Relaxed structures from a DFT study of PH3 adsorbed on Co/Si-terminated CoSi2(110)

They can include metastable forms and reference structures, such as a clean host or a free molecule. Learned potentials proposed many of the starting structures, and made any amorphous part.

A slab (Co30H3PSi60), relaxed in rev-vdW-DF2 with the first 54 atoms held:
94
Lattice="11.3475 0 0 -3.7825 10.6985 0 0 0 25" pbc="T T F"
Co 0 0 6
Si 6.935 0.446 6
Si 9.456 1.337 6
Co 5.043 1.783 6
Si 0.63 2.229 6
Si 3.152 3.12 6
Co -1.261 3.566 6
Si 5.674 4.012 6
Si 8.195 4.904 6
Co 3.783 5.349 6
Si -0.63 5.795 6
Si 1.891 6.687 6
Co -2.522 7.132 6
Si 4.413 7.578 6
Si 6.935 8.47 6
Co 2.522 8.915 6
Si -1.891 9.361 6
Si 0.63 10.253 6
Si 1.261 0.446 7.891
Co 8.195 0.892 7.891
Si 3.783 1.337 7.891
Si 6.304 2.229 7.891
Co 1.891 2.675 7.891
Si 8.826 3.12 7.891
Si 0 4.012 7.891
Co 6.935 4.458 7.891
Si 2.522 4.904 7.891
Si 5.043 5.795 7.891
Co 0.63 6.241 7.891
Si 7.565 6.687 7.891
Si -1.261 7.578 7.891
Co 5.674 8.024 7.891
Si 1.261 8.47 7.891
Si 3.782 9.361 7.891
Co -0.63 9.807 7.891
Si 6.304 10.253 7.891
Co 0 0 9.783
Si 6.935 0.446 9.783
Si 9.456 1.337 9.783
Co 5.043 1.783 9.783
Si 0.63 2.229 9.783
Si 3.152 3.12 9.783
Co -1.261 3.566 9.783
Si 5.674 4.012 9.783
Si 8.195 4.904 9.783
Co 3.783 5.349 9.783
Si -0.63 5.795 9.783
Si 1.891 6.687 9.783
Co -2.522 7.132 9.783
Si 4.413 7.578 9.783
Si 6.935 8.47 9.783
Co 2.522 8.915 9.783
Si -1.891 9.361 9.783
Si 0.63 10.253 9.783
Co 8.188 0.909 11.619
Co 1.871 2.68 11.62
Co 6.952 4.455 11.608
Co 0.635 6.219 11.646
Co 5.662 8.016 11.643
Si 1.242 0.453 11.689
Si 3.781 1.371 11.699
Si 6.292 2.24 11.711
Si 8.857 3.132 11.743
Si -0.04 3.992 11.748
Si 2.543 4.893 11.711
Si 5.046 5.77 11.7
Si 7.577 6.686 11.686
Si -1.256 7.571 11.68
Si 1.274 8.451 11.69
Si 3.776 9.377 11.691
Co -0.616 9.817 11.685
Si 6.297 10.256 11.682
Si -0.612 5.807 13.54
Si 4.41 7.542 13.527
Si 6.935 8.466 13.52
Co 2.535 8.915 13.548
Si -1.959 9.346 13.486
Si 0.716 10.312 13.489
Co 11.321 0.013 13.553
Si 6.967 0.481 13.586
Si 9.394 1.295 13.551
Co 5.033 1.852 13.576
Si 0.673 2.234 13.566
Si 3.058 3.075 13.582
Si 5.793 4.07 13.595
Si 8.137 4.904 13.561
Co 3.808 5.291 13.579
Si 1.913 6.673 13.551
Co -2.511 7.121 13.55
Co 10.07 3.554 13.706
P 9.874 3.496 15.883
H 8.661 3.039 16.47
H -1.347 4.704 16.629
H -0.579 2.694 16.65

A slab (Co30H3PSi60), relaxed in rev-vdW-DF2 with the first 54 atoms held:
94
Lattice="11.3475 0 0 -3.7825 10.6985 0 0 0 25" pbc="T T F"
Co 0 0 6
Si 6.935 0.446 6
Si 9.456 1.337 6
Co 5.043 1.783 6
Si 0.63 2.229 6
Si 3.152 3.12 6
Co -1.261 3.566 6
Si 5.674 4.012 6
Si 8.195 4.904 6
Co 3.783 5.349 6
Si -0.63 5.795 6
Si 1.891 6.687 6
Co -2.522 7.132 6
Si 4.413 7.578 6
Si 6.935 8.47 6
Co 2.522 8.915 6
Si -1.891 9.361 6
Si 0.63 10.253 6
Si 1.261 0.446 7.891
Co 8.195 0.892 7.891
Si 3.783 1.337 7.891
Si 6.304 2.229 7.891
Co 1.891 2.675 7.891
Si 8.826 3.12 7.891
Si 0 4.012 7.891
Co 6.935 4.458 7.891
Si 2.522 4.904 7.891
Si 5.043 5.795 7.891
Co 0.63 6.241 7.891
Si 7.565 6.687 7.891
Si -1.261 7.578 7.891
Co 5.674 8.024 7.891
Si 1.261 8.47 7.891
Si 3.782 9.361 7.891
Co -0.63 9.807 7.891
Si 6.304 10.253 7.891
Co 0 0 9.783
Si 6.935 0.446 9.783
Si 9.456 1.337 9.783
Co 5.043 1.783 9.783
Si 0.63 2.229 9.783
Si 3.152 3.12 9.783
Co -1.261 3.566 9.783
Si 5.674 4.012 9.783
Si 8.195 4.904 9.783
Co 3.783 5.349 9.783
Si -0.63 5.795 9.783
Si 1.891 6.687 9.783
Co -2.522 7.132 9.783
Si 4.413 7.578 9.783
Si 6.935 8.47 9.783
Co 2.522 8.915 9.783
Si -1.891 9.361 9.783
Si 0.63 10.253 9.783
Co 8.202 0.875 11.618
Co 6.946 4.466 11.641
Co 0.627 6.263 11.647
Co 5.656 8.027 11.608
Co -0.611 9.802 11.621
Si 1.261 0.412 11.699
Si 3.801 1.33 11.689
Si 6.311 2.225 11.682
Co 1.877 2.665 11.686
Si 8.832 3.105 11.691
Si -0.014 4.031 11.69
Si 2.517 4.91 11.68
Si 5.032 5.796 11.686
Si 7.562 6.712 11.7
Si -1.283 7.589 11.711
Si 1.301 8.49 11.748
Si 3.751 9.35 11.742
Si 6.316 10.242 11.711
Si 0.543 2.17 13.488
Si 3.222 3.137 13.485
Co 10.072 3.566 13.549
Si 5.676 4.016 13.521
Si 8.195 4.938 13.529
Si -0.653 5.808 13.55
Si 1.875 6.676 13.54
Si 6.998 0.489 13.551
Si 9.421 1.302 13.587
Co 5.07 1.77 13.553
Co 3.773 5.361 13.55
Co 8.801 7.189 13.579
Si 4.472 7.578 13.561
Si 6.816 8.412 13.595
Si -1.8 9.406 13.581
Si 0.587 10.248 13.565
Co 7.575 10.631 13.576
Co 2.538 8.93 13.706
P 2.74 8.98 15.882
H 3.942 9.468 16.468
H 2.651 7.764 16.62
H 1.826 9.752 16.658
